Relaxed structures: Fd-3m Si(100) on Fm-3m HoN(100)

4 cells of Si(100) on 5 of HoN(100), with [01-1] along [01-3]; the film is strained by −0.3% and −0.3% in the plane and +0.3% along its normal. The learned potential PET-MAD placed the film on the substrate, for up to three pairs of terminations. DFT then relaxed up to 6 Å on each side of the interface, with the rest of the substrate held and the rest of the film rigid, and the same atoms of each slab alone.

The interface (H8Ho50N50Si68), relaxed in r2SCAN+rVV10:
176
Lattice="3.4255 6.8509 0 -6.8509 3.4255 0 0 0 60.48" pbc="T T F"
Ho -1.713 1.711 6.632
Ho -5.138 5.136 6.632
Ho -1.713 5.136 6.632
Ho 1.713 5.136 6.632
Ho -1.713 8.562 6.632
N -3.43 3.423 6.674
N -0.004 3.423 6.674
N -3.43 6.848 6.674
N -0.004 6.848 6.674
N 3.421 6.848 6.674
N -1.717 1.713 9.009
Ho -6.849 3.425 9.027
Ho -3.423 3.425 9.027
Ho 0.002 3.425 9.027
N -5.142 5.138 9.009
N -1.717 5.138 9.009
N 1.709 5.138 9.009
Ho -3.423 6.851 9.027
Ho 0.002 6.851 9.027
N -1.717 8.563 9.009
N 0 0 11.496
Ho -1.713 1.713 11.496
N -3.425 3.425 11.496
N 0 3.425 11.496
Ho -5.138 5.138 11.496
Ho -1.713 5.138 11.496
Ho 1.713 5.138 11.496
N -3.425 6.851 11.496
N 0 6.851 11.496
Ho -1.713 8.564 11.496
Ho 0 0 13.918
N -1.713 1.713 13.918
Ho -3.425 3.425 13.918
Ho 0 3.425 13.918
N -5.138 5.138 13.918
N -1.713 5.138 13.918
N 1.713 5.138 13.918
Ho -3.425 6.851 13.918
Ho 0 6.851 13.918
N -1.713 8.564 13.918
N 0 0 16.34
Ho -1.713 1.713 16.34
N -3.425 3.425 16.34
N 0 3.425 16.34
Ho -5.138 5.138 16.34
Ho -1.713 5.138 16.34
Ho 1.713 5.138 16.34
N -3.425 6.851 16.34
N 0 6.851 16.34
Ho -1.713 8.564 16.34
Ho 0 0 18.763
N -1.713 1.713 18.763
Ho -3.425 3.425 18.763
Ho 0 3.425 18.763
N -5.138 5.138 18.763
N -1.713 5.138 18.763
N 1.713 5.138 18.763
Ho -3.425 6.851 18.763
Ho 0 6.851 18.763
N -1.713 8.564 18.763
N 0 0 21.185
Ho -1.713 1.713 21.185
N -3.425 3.425 21.185
N 0 3.425 21.185
Ho -5.138 5.138 21.185
Ho -1.713 5.138 21.185
Ho 1.713 5.138 21.185
N -3.425 6.851 21.185
N 0 6.851 21.185
Ho -1.713 8.564 21.185
Ho 0 0 23.607
N -1.713 1.713 23.607
Ho -3.425 3.425 23.607
Ho 0 3.425 23.607
N -5.138 5.138 23.607
N -1.713 5.138 23.607
N 1.713 5.138 23.607
Ho -3.425 6.851 23.607
Ho 0 6.851 23.607
N -1.713 8.564 23.607
Ho -1.72 1.69 26.043
N -3.402 3.402 25.992
Ho -5.164 5.144 26.003
Ho -1.687 5.131 26.003
Ho 1.721 5.16 26.043
N -3.45 6.875 25.991
Ho -1.713 8.565 26.015
N 0 3.425 26.075
N 3.383 6.85 26.114
N 0.044 6.852 26.115
N -1.713 8.561 28.229
N -1.696 5.114 28.264
N -5.157 5.163 28.263
Ho -3.434 3.506 28.354
Ho -3.416 6.771 28.354
Ho 0 3.425 28.46
Ho -6.657 3.401 28.594
Ho -0.19 6.874 28.587
N -1.681 1.74 28.735
N 1.679 5.112 28.736
Si -1.787 2.024 30.533
Si 1.776 4.827 30.535
Si -3.962 3.186 31.022
Si -2.917 7.088 31.029
Si -0.008 3.426 31.731
Si 1.707 6.852 31.894
Si -3.436 5.134 32.185
Si -1.721 8.561 32.313
Si -1.61 4.299 33.35
Si -5.259 5.976 33.351
Si 0.037 7.591 33.461
Si -3.475 9.535 33.461
Si -2.53 2.562 34.724
Si -4.338 7.714 34.723
Si -6.022 4.331 34.83
Si -0.845 5.944 34.829
Si -0.865 1.712 36.15
Si -4.29 3.425 36.15
Si 0.848 5.138 36.15
Si -2.578 6.85 36.15
Si -0.008 3.425 37.511
Si -3.434 5.138 37.511
Si 1.704 6.85 37.511
Si -1.721 8.563 37.511
Si -1.721 4.281 38.873
Si -5.146 5.994 38.873
Si -0.008 7.707 38.873
Si -3.434 9.419 38.873
Si -2.578 2.568 40.235
Si -6.003 4.281 40.235
Si -0.865 5.994 40.235
Si -4.29 7.707 40.235
Si -0.865 1.712 41.596
Si -4.29 3.425 41.596
Si 0.848 5.138 41.596
Si -2.578 6.85 41.596
Si -0.008 3.425 42.958
Si -3.434 5.138 42.958
Si 1.704 6.85 42.958
Si -1.721 8.563 42.958
Si -1.721 4.281 44.32
Si -5.146 5.994 44.32
Si -0.008 7.707 44.32
Si -3.434 9.419 44.32
Si -2.578 2.568 45.681
Si -6.003 4.281 45.681
Si -0.865 5.994 45.681
Si -4.29 7.707 45.681
Si -0.865 1.712 47.043
Si -4.29 3.425 47.043
Si 0.848 5.138 47.043
Si -2.578 6.85 47.043
Si -0.008 3.426 48.4
Si -3.433 5.139 48.4
Si 1.705 6.852 48.4
Si -1.72 8.564 48.4
Si -1.732 4.259 49.761
Si -5.158 5.972 49.761
Si -0.019 7.685 49.761
Si -3.445 9.398 49.761
Si -2.591 2.545 51.12
Si -6.017 4.258 51.12
Si -0.878 5.97 51.12
Si -4.304 7.683 51.12
Si -0.732 1.979 52.414
Si -4.157 3.692 52.414
Si 0.981 5.405 52.414
Si -2.445 7.117 52.414
H -0.079 3.294 52.637
H -3.505 5.006 52.637
H 1.634 6.719 52.637
H -1.792 8.432 52.637
H -0.976 1.474 53.788
H -4.402 3.187 53.788
H 0.737 4.9 53.788
H -2.689 6.613 53.788

The strained slab of Fd-3m Si(100) alone (H8Si68), relaxed in r2SCAN+rVV10:
76
Lattice="3.4255 6.8509 0 -6.8509 3.4255 0 0 0 38.4" pbc="T T F"
Si -4.835 3.691 7.55
Si 1.4 4.856 7.55
Si 0.016 1.266 8.281
Si -3.451 7.281 8.28
Si 0.121 3.473 9.022
Si -3.557 5.074 9.021
Si 1.739 6.708 9.022
Si -1.749 8.691 9.02
Si -1.719 4.274 10.314
Si -0.006 7.7 10.314
Si -5.142 5.987 10.54
Si -3.43 9.411 10.54
Si -2.569 2.559 11.737
Si -0.873 5.992 11.737
Si -5.993 4.271 11.874
Si -4.3 7.706 11.875
Si -0.864 1.708 13.177
Si -4.29 3.42 13.177
Si 0.849 5.133 13.177
Si -2.577 6.846 13.177
Si -0.008 3.42 14.539
Si -3.433 5.133 14.539
Si 1.705 6.846 14.539
Si -1.72 8.558 14.539
Si -1.72 4.277 15.9
Si -5.146 5.989 15.9
Si -0.008 7.702 15.9
Si -3.433 9.415 15.9
Si -2.577 2.564 17.262
Si -6.002 4.277 17.262
Si -0.864 5.989 17.262
Si -4.29 7.702 17.262
Si -0.864 1.708 18.624
Si -4.29 3.42 18.624
Si 0.849 5.133 18.624
Si -2.577 6.846 18.624
Si -0.008 3.42 19.985
Si -3.433 5.133 19.985
Si 1.705 6.846 19.985
Si -1.72 8.558 19.985
Si -1.72 4.277 21.347
Si -5.146 5.989 21.347
Si -0.008 7.702 21.347
Si -3.433 9.415 21.347
Si -2.577 2.564 22.709
Si -6.002 4.277 22.709
Si -0.864 5.989 22.709
Si -4.29 7.702 22.709
Si -0.864 1.708 24.07
Si -4.29 3.42 24.07
Si 0.849 5.133 24.07
Si -2.577 6.846 24.07
Si -0.007 3.421 25.427
Si -3.433 5.134 25.427
Si 1.706 6.847 25.427
Si -1.72 8.56 25.427
Si -1.732 4.255 26.788
Si -5.157 5.968 26.788
Si -0.019 7.68 26.788
Si -3.444 9.393 26.788
Si -2.59 2.54 28.147
Si -6.016 4.253 28.147
Si -0.878 5.966 28.147
Si -4.303 7.678 28.147
Si -0.731 1.975 29.441
Si -4.157 3.688 29.441
Si 0.981 5.4 29.441
Si -2.444 7.113 29.441
H -0.078 3.289 29.664
H -3.504 5.002 29.664
H 1.634 6.714 29.664
H -1.791 8.427 29.664
H -0.976 1.47 30.816
H -4.401 3.183 30.816
H 0.737 4.895 30.816
H -2.688 6.608 30.816
